Relaxed structures: amorphous Si51Sr49 oxynitride with 17% N

A learned potential made each cell by melting and quenching, and set its density. DFT then relaxed only the atoms.

A cell of the glass (N8O38Si17Sr16), relaxed in r2SCAN:
79
Lattice="10.5882 0 0 0 10.5882 0 0 0 10.5882" pbc="T T T"
N 5.698 4.21 0.331
O 2.153 8.199 0.295
Si 1.944 2.819 0.412
O 5.746 1.288 0.562
N 2.895 4.306 0.584
O 4.579 9.467 0.552
Si 5.938 10.306 0.617
Si 9.509 3.068 0.724
O 8.519 4.407 0.747
Sr 9.233 10.285 0.681
Si 1.405 5.106 0.981
N 0.511 3.611 1.056
O 2.574 1.609 1.206
Si 6.937 4.764 1.268
O 6.961 6.381 1.373
Sr 4.212 7.222 1.383
Sr 9.426 6.851 1.75
O 8.809 2.112 1.904
O 6.857 9.905 1.943
Sr 2.177 10.003 1.928
O 1.274 6.118 2.181
Sr 4.47 2.494 2.452
O 6.89 3.868 2.681
O 10.481 9.108 2.704
Si 7.853 2.615 3.165
O 3.402 8.392 3.304
Si 6.812 10.292 3.583
N 6.922 1.399 3.847
O 3.552 0.367 3.953
O 9.171 6.026 3.973
O 8.262 9.6 4.009
Si 9.906 9.641 4.141
O 8.935 3.291 4.225
Sr 1.443 7.23 4.325
Si 4.011 9.426 4.442
O 10.346 0.542 4.51
O 3.014 3.162 4.539
N 5.723 9.459 4.552
Si 9.607 4.709 4.752
O 0.628 4.558 4.888
Si 2.259 4.283 5.44
O 2.92 5.748 5.381
Sr 7.599 7.641 5.413
O 10.179 8.596 5.357
Sr 1.811 1.191 5.525
O 3.213 9.077 5.833
Sr 5.19 1.449 5.899
Sr 8.606 1.489 6.057
O 8.976 4.82 6.286
O 6.875 3.193 6.701
O 6.492 5.941 6.764
N 1.99 3.721 7.008
Si 7.444 4.663 7.039
Sr 3.866 6.966 7.183
O 10.523 1.175 7.531
O 6.769 0.512 7.614
O 3.363 1.359 7.556
Sr 10.252 9.172 7.749
O 7.882 8.651 7.753
Si 2.801 2.786 8.118
O 5.302 8.819 8.239
Si 6.694 9.632 8.285
Sr 10.515 4.46 8.355
O 1.511 7.772 8.388
O 7.946 4.727 8.582
O 4.108 3.505 8.879
Si 0.232 1.42 9.12
Sr 3.177 9.874 9.073
Sr 6.758 2.507 9.283
Sr 6.778 6.758 9.28
N 1.607 2.483 9.351
O 4.329 6.125 9.582
O 0.608 10.566 9.765
N 9.466 2.137 9.905
Si 1.028 7.564 9.934
O 7.008 9.828 9.969
Si 4.282 4.598 10.123
O 0.868 5.9 10.2
O 10.066 8.057 10.187

A cell of the glass (N8O39Si17Sr17), relaxed in r2SCAN:
81
Lattice="10.6903 0 0 0 10.6903 0 0 0 10.6903" pbc="T T T"
O 5.067 1.934 0.137
O 10.516 8.828 0.079
O 2.218 2.242 0.166
Sr 7.253 3.367 0.176
Sr 0.218 4.306 0.232
N 5.984 9.283 0.476
Si 9.859 7.484 0.65
O 6.504 5.636 0.919
Si 4.329 9.575 0.982
O 8.82 1.561 1.107
N 8.311 7.741 1.416
O 3.562 8.205 1.464
Sr 4.031 5.539 1.555
Si 7.017 8.889 1.702
Si 4.952 1.549 1.761
O 0.197 7.059 1.945
Si 7.284 6.468 2.073
N 4.221 0.107 2.223
O 6.532 1.77 2.332
Si 8.058 1.069 2.444
O 4.221 2.859 2.366
Sr 2.061 1.851 2.616
O 0.467 4.447 2.607
O 7.746 10.107 2.561
O 6.315 7.707 2.742
Si 0.707 5.959 3.083
O 7.809 5.53 3.233
O 0.344 0.063 3.325
O 2.324 6.248 3.363
Sr 9.682 8.588 3.71
Sr 2.924 8.806 3.754
N 8.697 1.491 3.955
O 4.565 5.069 4.09
Si 10.26 0.994 4.39
Sr 9.298 4.087 4.43
O 10.579 6.385 4.41
Sr 5.322 2.786 4.515
O 0.471 2.372 4.637
Si 3.188 5.632 4.748
O 2.972 1.919 5.063
Sr 6.296 6.496 5.122
O 7.908 8.403 5.423
N 2.184 4.516 5.505
Si 1.798 2.908 5.572
N 3.532 7.04 5.631
O 1.473 9.313 5.662
O 10.051 0.16 5.849
Sr 7.473 0.15 5.881
O 7.256 4.374 6.048
O 5.651 1.339 6.524
Sr 0.774 6.303 6.692
Si 0.333 9.753 6.686
Sr 3.119 0.327 6.936
Si 8.419 8.109 6.932
O 10.042 8.429 6.925
N 9.816 4.261 7
O 1.238 2.452 7.061
Si 4.048 7.231 7.241
Si 8.241 4.774 7.304
O 8.318 6.502 7.275
O 5.409 6.399 7.541
Sr 5.25 3.668 7.621
O 4.095 8.775 7.727
Si 0.2 3.389 7.955
O 7.61 9.02 7.976
O 0.889 10.25 8.095
O 2.886 6.475 8.269
O 3.845 1.759 8.628
O 1.281 4.522 8.619
O 7.455 4.406 8.689
Sr 5.516 10.446 8.963
O 10.235 2.632 9.206
Si 2.646 5.19 9.322
Sr 7.004 6.916 9.471
N 3.92 4.18 9.721
Sr 2.119 8.301 9.938
Si 3.599 2.51 10.023
Sr 0.13 0.558 10.214
O 3.554 10.089 10.337
O 9.587 6.239 10.366
O 2.097 5.89 10.671

A cell of the glass (N8O38Si17Sr16), relaxed in r2SCAN:
79
Lattice="10.5882 0 0 0 10.5882 0 0 0 10.5882" pbc="T T T"
N 6.486 10.551 0.182
Si 10.257 1.078 0.38
Si 5.826 1.477 0.425
O 9.594 2.54 0.366
Sr 2.179 9.649 0.397
O 6.487 6.08 0.726
Si 0.094 6.337 0.68
O 4.105 1.36 0.778
O 7.813 8.315 0.832
O 9.105 10.507 0.769
N 9.13 5.797 0.949
O 1.029 5.015 1.148
Si 7.622 9.929 1.23
O 6.569 2.493 1.425
Si 7.83 6.744 1.36
N 0.76 7.714 1.405
O 0.791 0.844 1.546
O 3.538 4.572 1.545
O 4.312 8.465 1.458
Si 2.166 4.781 2.311
Sr 9.813 3.558 2.562
Sr 5.214 5.706 2.809
O 7.575 10.068 2.83
O 7.653 6.84 3.015
Si 1.416 7.614 2.954
Si 4.157 8.85 3.029
Sr 9.995 9.865 3.006
Sr 2.699 1.422 3.195
O 2.244 6.182 3.222
O 2.454 8.91 3.165
O 1.587 3.665 3.298
O 4.64 10.315 3.548
Sr 6.442 1.485 3.611
O 4.751 7.724 4.047
O 0.351 7.82 4.14
O 8.84 1.858 4.432
O 0.723 0.74 4.507
O 4.467 2.648 4.467
O 9.303 5.175 4.462
Si 8.007 6.126 4.454
O 6.703 5.196 4.807
Si 10.151 1.497 5.363
Sr 1.154 5.133 5.393
Sr 6.042 9.093 5.547
O 8.055 7.308 5.616
Si 4.137 2.852 6.011
Sr 0.931 9.205 5.968
O 0.032 2.923 6.053
Sr 8.23 3.666 6.233
O 3.329 4.186 6.393
O 9.867 0.444 6.583
O 3.37 1.476 6.621
Sr 5.32 5.719 6.799
O 5.608 3.049 6.856
N 3.484 9.221 6.956
N 1.711 6.86 7.146
Si 8.223 7.182 7.339
Si 4.055 0.133 7.446
N 5.727 0.384 7.37
O 7.841 5.623 7.709
Si 2.898 7.896 7.84
N 9.689 7.876 7.822
O 6.975 8.143 7.773
Sr 1.155 1.903 7.938
Si 6.159 1.898 7.986
O 7.728 2.201 8.179
Si 0.568 7.308 8.358
Sr 8.567 10.276 8.517
O 4.053 7.012 8.6
O 3.391 0.474 8.984
O 1.7 8.47 8.955
N 5.393 2.317 9.493
O 0.197 0.523 9.554
O 2.602 2.915 9.565
O 0.488 6.244 9.63
Si 3.76 1.876 9.823
Sr 2.824 5.222 9.859
Sr 5.691 8.207 10.009
Sr 7.78 4.022 10.125

A cell of the glass (N8O38Si17Sr16), relaxed in r2SCAN:
79
Lattice="10.5882 0 0 0 10.5882 0 0 0 10.5882" pbc="T T T"
O 9.7 1.542 0.005
O 2.599 5.923 0.107
O 0.779 9.93 0.336
O 6.304 0.277 0.389
O 9.854 7.617 0.441
Sr 5.897 2.767 0.54
Si 3.909 5.422 0.845
Si 9.718 2.986 0.857
Si 4.774 0.008 0.975
Sr 8.253 5.966 1.066
O 8.178 3.405 1.265
Si 0.061 8.732 1.317
O 3.586 3.935 1.475
Si 5.423 7.797 1.492
O 4.547 1.284 1.937
N 4.612 9.172 1.884
Sr 0.764 5.597 1.964
O 4.492 6.457 1.96
O 1.352 8.011 1.997
O 10.568 2.814 2.225
O 6.841 7.583 2.247
O 9.797 9.611 2.341
Sr 7.55 10.093 2.501
Sr 1.008 0.673 3.057
Si 3.378 3.751 3.131
O 2.473 5.007 3.598
O 2.713 2.413 3.716
O 4.935 3.857 3.676
O 9.402 5.918 3.658
Sr 3.015 7.758 3.737
Sr 8.725 3.298 3.89
O 7.424 1.285 4.162
Sr 4.783 1.016 4.396
O 10.003 0.859 4.857
Sr 6.976 7.236 4.903
O 2.591 9.921 5.053
Si 5.409 4.218 5.238
O 6.974 4.56 5.198
Si 9.877 5.912 5.228
Si 8.424 0.776 5.421
O 0.72 6.751 5.41
O 4.719 5.725 5.564
Sr 1.806 3.55 5.68
O 10.15 4.364 5.674
N 5.14 9.2 5.718
N 7.902 9.798 5.835
N 4.765 3.061 6.243
O 8.814 6.527 6.292
Si 3.538 9.319 6.316
N 3.048 7.64 6.449
O 8.433 1.868 6.643
Si 6.406 9.766 6.703
Sr 0.527 10.161 6.705
Si 3.85 6.189 6.888
Si 1.556 6.85 6.85
O 5.829 0.74 7.17
N 2.385 5.38 7.306
Sr 8.151 4.153 7.353
Si 5.288 2.237 7.608
N 3.011 10.069 7.739
O 0.729 7.69 7.934
O 4.949 6.357 8.094
O 6.765 9.057 8.116
Sr 8.891 7.901 8.42
O 3.954 2.043 8.618
O 6.405 2.856 8.621
O 9.865 10.232 8.822
Si 3.03 0.68 8.897
Sr 7.677 0.669 8.915
N 1.476 1.339 9.172
O 7.38 5.989 9.277
Sr 1.934 3.855 9.387
Si 5.825 6.285 9.439
Si 0.201 0.487 9.85
Sr 2.536 8.302 9.778
O 3.677 10.58 10.292
O 5.137 5.07 10.386
O 5.515 7.558 10.428
O 10.363 4.216 10.586

A cell of the glass (N8O39Si17Sr17), relaxed in r2SCAN:
81
Lattice="10.6903 0 0 0 10.6903 0 0 0 10.6903" pbc="T T T"
O 4.101 10.239 0.042
O 7.618 0.764 0.077
N 1.82 8.587 0.198
O 9.52 5.09 0.253
Si 2.458 10.188 0.284
Sr 8.422 7.442 0.625
Sr 1.22 3.378 0.68
Si 1.883 6.977 0.736
O 3.628 2.47 0.863
Sr 10.318 10.632 1.027
Sr 5.167 4.37 1.212
O 3.422 6.588 1.22
N 7.747 3.187 1.357
Si 8.811 4.428 1.561
N 2.044 0.352 1.736
Sr 6.029 10.56 1.83
O 8.363 9.388 2.038
O 0.798 6.759 2.055
Si 3.152 1.559 2.17
O 7.928 5.65 2.293
O 10.181 4.34 2.549
O 2.223 2.709 3.03
O 4.355 1.073 3.132
Si 0.314 5.705 3.257
O 4.194 4.518 3.461
O 5.733 8.69 3.533
Si 8.544 10.007 3.547
Sr 3.493 6.974 3.643
O 10.026 10.688 3.565
O 7.447 0.491 3.838
Si 8.183 5.694 3.934
Si 2.747 3.968 3.984
N 1.614 5.177 4.104
N 9.714 6.455 4.15
Sr 9.289 2.115 4.509
O 6.88 6.497 4.522
O 8.046 4.249 4.61
Sr 1.598 10.344 4.593
Si 6.696 8.132 4.678
N 8.288 8.779 4.747
Sr 5.224 0.244 5.282
Si 9.634 7.803 5.333
O 3.444 8.763 5.411
O 3.093 3.363 5.5
Sr 5.614 4.3 5.56
O 0.284 8.614 5.645
O 0.787 1.922 5.864
O 4.157 6.251 5.988
O 5.907 8.308 6.163
O 3.138 0.819 6.335
Si 2.308 2.19 6.386
Si 4.249 7.811 6.427
O 9.103 7.053 6.646
Sr 9.209 4.69 6.802
O 5.919 2.175 6.882
O 8.647 2.198 6.958
O 6.875 5.071 7.578
Si 7.256 1.976 7.754
O 2.292 2.775 7.91
Sr 2.849 5.147 8
O 3.908 7.866 8
Sr 7.354 7.416 8.061
O 7.139 0.374 8.255
Sr 0.031 1.745 8.349
Sr 0.681 8.708 8.515
O 10.652 4.409 8.627
Si 6.392 4.52 9.037
Sr 4.085 1.58 9.074
N 7.287 2.966 9.239
O 4.804 4.151 9.159
O 9.773 6.977 9.3
O 9.367 10.011 9.353
Si 7.8 10.325 9.561
O 1.699 0.28 9.702
Si 10.547 5.611 9.704
O 6.95 9.006 9.977
O 6.624 5.766 10.108
N 1.448 5.815 10.248
Sr 4.596 7.957 10.223
O 9.787 2.166 10.57
Si 8.151 2.364 10.647

A cell of the glass (N8O38Si17Sr16), relaxed in r2SCAN:
79
Lattice="10.5882 0 0 0 10.5882 0 0 0 10.5882" pbc="T T T"
O 10.511 6.864 0.183
O 2.991 3.477 0.352
N 3.503 0.745 0.515
O 6.181 1.443 0.614
N 8.898 1.442 0.589
Sr 3.714 8.077 0.57
Si 7 8.863 0.564
O 0.944 1.687 0.697
Si 10.114 2.573 0.671
Sr 1.382 5.224 1.176
O 6.897 7.422 1.233
Sr 10.47 9.775 1.153
Sr 5.236 3.886 1.345
Si 7.546 1.022 1.482
O 7.64 9.973 1.634
O 3.936 5.919 1.707
O 7.645 4.529 1.959
Si 3.161 0.34 2.227
O 10.153 3.368 2.175
O 2.062 9.742 2.282
O 4.606 10.257 2.782
Si 8.926 4.253 2.867
O 7.253 1.657 2.954
O 2.911 1.694 3.075
O 9.712 5.633 3.234
Si 3.661 6.094 3.297
O 2.068 5.973 3.505
Sr 6.699 6.586 3.472
O 4.135 7.756 3.536
Si 4.89 9.191 4.022
O 8.457 3.566 4.252
N 4.624 5.143 4.294
O 6.415 8.865 4.306
Sr 1.405 3.439 4.403
Si 7.922 1.978 4.454
O 10.42 7.759 4.662
N 9.232 1.039 4.828
Si 9.822 6.271 4.819
Sr 4.521 1.699 4.881
Sr 2.062 8.184 4.9
O 8.269 6.489 5.254
O 4.134 9.821 5.31
Sr 8.612 9.206 5.403
O 6.736 2.129 5.531
O 10.536 5.14 5.734
Si 4.184 4.956 5.949
O 3.363 3.519 6.123
O 0.923 1.919 6.212
Si 9.955 1.424 6.316
Sr 7.79 4.501 6.538
O 3.004 6.095 6.451
N 5.412 5.004 7.1
O 9.926 0.064 7.24
O 9.203 2.57 7.277
O 2.654 8.49 7.325
Sr 5.156 9.093 7.632
O 7.563 9.242 7.573
Sr 0.702 3.874 7.823
Si 2.91 6.98 7.859
Sr 1.585 10.552 7.925
O 9.716 7.63 8.314
Sr 4.345 3.172 8.46
N 7.162 6.701 8.505
Si 8.113 8.055 8.522
Si 5.654 5.898 8.56
Sr 8.037 0.841 8.659
O 1.51 6.495 8.682
O 5.157 0.92 8.812
N 4.265 6.9 8.838
O 2.184 2.033 8.971
Si 0.389 7.541 9.382
O 5.86 4.723 9.739
O 1.059 8.967 9.744
O 8.253 8.819 10.031
O 10.234 3.789 10.206
Si 5.081 0.454 10.379
N 5.601 9.456 10.44
Sr 8.252 5.701 10.54
Si 2.412 2.019 10.572
